Relaxed structures from a DFT study of octafluorocyclobutane adsorbed on a free monolayer of h-BN

They can include metastable forms and reference structures, such as a clean host or a free molecule. Learned potentials proposed many of the starting structures, and made any amorphous part.

A slab (B25C4F8N25), relaxed in r2SCAN+rVV10 with the first atom held:
62
Lattice="12.5026 0 0 -6.2513 10.8276 0 0 0 21" pbc="T T F"
B 0 1.444 5.028
N 1.25 0.722 5.039
N 8.752 0.723 5.044
N 11.252 0.723 5.025
B 10.002 1.444 5.03
N 0 2.888 5.027
N 10.002 2.888 5.029
B -1.251 3.609 5.032
B 1.249 3.609 5.048
B 8.752 3.609 5.049
N -1.251 5.053 5.047
B 5.001 10.107 5.046
N 3.75 0.722 5.065
N 6.251 0.722 5.065
B 2.5 1.444 5.053
B 5.001 1.444 5.066
B 7.502 1.444 5.056
N 2.5 2.888 5.056
N 5.001 2.888 5.068
N 7.501 2.888 5.058
B 3.75 3.61 5.066
B 6.251 3.61 5.067
N 1.25 5.053 5.062
N 3.75 5.053 5.072
N 6.251 5.053 5.071
N 8.752 5.053 5.059
B -2.501 5.775 5.057
B -0.001 5.775 5.059
B 2.5 5.775 5.069
B 5.001 5.775 5.073
B 7.501 5.775 5.067
N -2.501 7.219 5.066
N 0 7.219 5.068
N 2.5 7.219 5.072
N 5.001 7.219 5.071
N 7.501 7.219 5.068
B -3.751 7.941 5.066
B -1.251 7.941 5.068
B 1.25 7.941 5.07
B 3.751 7.941 5.069
B 6.251 7.941 5.065
N -3.751 9.384 5.064
N -1.251 9.384 5.07
N 1.25 9.384 5.067
N 3.751 9.385 5.06
N 6.251 9.385 5.053
B -5.001 10.107 5.052
B -2.501 10.106 5.066
B 0 10.106 5.067
B 2.5 10.107 5.057
F 10.023 1.248 8.022
F 1.129 2.282 8.001
F -1.194 3.577 8.043
F 6.096 10.782 7.996
C -0.359 0.684 9.096
C 10.767 1.447 9.113
C 0.404 2.061 9.101
C -0.972 2.824 9.123
F 10.042 1.226 10.211
F 1.149 2.26 10.19
F -1.171 3.539 10.232
F 6.11 10.772 10.186

A slab (B25C4F8N25), relaxed in r2SCAN+rVV10 with the first atom held:
62
Lattice="12.5026 0 0 -6.2513 10.8276 0 0 0 21" pbc="T T F"
B 0 1.444 5.028
N 1.25 0.722 5.02
N 11.252 0.722 5.045
B 2.499 1.444 5.034
N -0.001 2.887 5.023
N 2.499 2.888 5.033
B -1.25 3.609 5.043
B 1.249 3.61 5.023
B 3.75 3.61 5.039
N 1.25 5.053 5.025
N 3.75 5.053 5.028
B 0 5.774 5.044
B 2.5 5.775 5.032
B 5 5.775 5.045
N 2.5 7.218 5.047
N 5 7.218 5.05
N 6.251 9.384 5.047
B -5.002 10.106 5.039
B 5.001 10.106 5.049
N 3.75 0.722 5.05
N 6.25 0.722 5.069
N 8.751 0.722 5.065
B 5 1.444 5.06
B 7.501 1.444 5.067
B 10.002 1.444 5.056
N 5 2.888 5.055
N 7.501 2.887 5.067
N 10.002 2.887 5.057
B 6.25 3.609 5.06
B 8.751 3.609 5.063
N -1.251 5.053 5.051
N 6.25 5.053 5.056
N 8.751 5.053 5.064
B -2.501 5.775 5.06
B 7.501 5.775 5.06
N -2.501 7.218 5.063
N -0.001 7.218 5.057
N 7.501 7.218 5.057
B -3.751 7.94 5.058
B -1.251 7.94 5.062
B 1.25 7.94 5.056
B 3.75 7.94 5.051
B 6.251 7.94 5.052
N -3.751 9.384 5.052
N -1.251 9.384 5.064
N 1.25 9.384 5.065
N 3.75 9.384 5.056
B -2.501 10.106 5.056
B -0.001 10.106 5.066
B 2.5 10.106 5.062
F 0.956 1.579 7.944
F 2.75 4.737 7.943
F 0.165 4.117 8.048
F 3.534 2.202 8.103
C 1.288 2.2 9.08
C 2.804 2.617 9.141
C 0.87 3.717 9.109
C 2.387 4.134 9.08
F 0.869 1.492 10.13
F 2.78 4.857 10.129
F 0.246 4.071 10.236
F 3.4 2.279 10.288

A slab (B25C4F8N25), relaxed in r2SCAN+rVV10 with the first atom held:
62
Lattice="12.5026 0 0 -6.2513 10.8276 0 0 0 21" pbc="T T F"
B 0 1.444 5.028
N 1.25 0.722 5.041
N 8.752 0.722 5.046
N 11.252 0.723 5.036
B 2.5 1.444 5.044
B 7.501 1.444 5.045
B 10.002 1.444 5.029
N 0 2.888 5.01
N 2.5 2.888 5.033
N 5.001 2.888 5.047
N 7.501 2.888 5.032
N 10.002 2.888 5.004
B -1.251 3.608 5.007
B 1.25 3.61 5.015
B 3.751 3.609 5.039
B 6.251 3.609 5.038
B 8.751 3.61 5.011
N -1.251 5.052 5.025
N 1.25 5.053 5.005
N 3.751 5.053 5.036
N 6.251 5.053 5.035
N 8.751 5.053 5.003
B -2.502 5.775 5.019
B 0.001 5.775 5.021
B 2.5 5.775 5.028
B 5.001 5.775 5.041
B 7.501 5.775 5.025
N -2.501 7.218 5.034
N 0 7.218 5.04
N 2.5 7.218 5.045
N 5.001 7.219 5.048
N 7.501 7.219 5.039
B -3.751 7.94 5.042
B -1.251 7.94 5.047
B 1.25 7.94 5.048
B 6.251 7.941 5.048
B -5.001 10.106 5.05
B 5.001 10.106 5.049
N 3.751 0.722 5.056
N 6.251 0.722 5.058
B 5.001 1.444 5.054
B 3.751 7.94 5.051
N -3.751 9.384 5.053
N -1.251 9.384 5.06
N 1.25 9.384 5.059
N 3.751 9.384 5.055
N 6.251 9.384 5.052
B -2.501 10.106 5.058
B 0 10.106 5.061
B 2.5 10.106 5.054
F 9.442 4.263 7.924
F 0.256 5.01 7.93
F -1.445 6.38 8.123
F -1.362 2.895 8.157
C -1.915 4.043 8.568
C -0.896 5.241 8.56
C -2.006 4.143 10.134
C -0.818 5.172 10.129
F 9.347 4.695 10.541
F 0.328 4.629 10.556
F 10.723 3.009 10.795
F -1.05 6.319 10.765
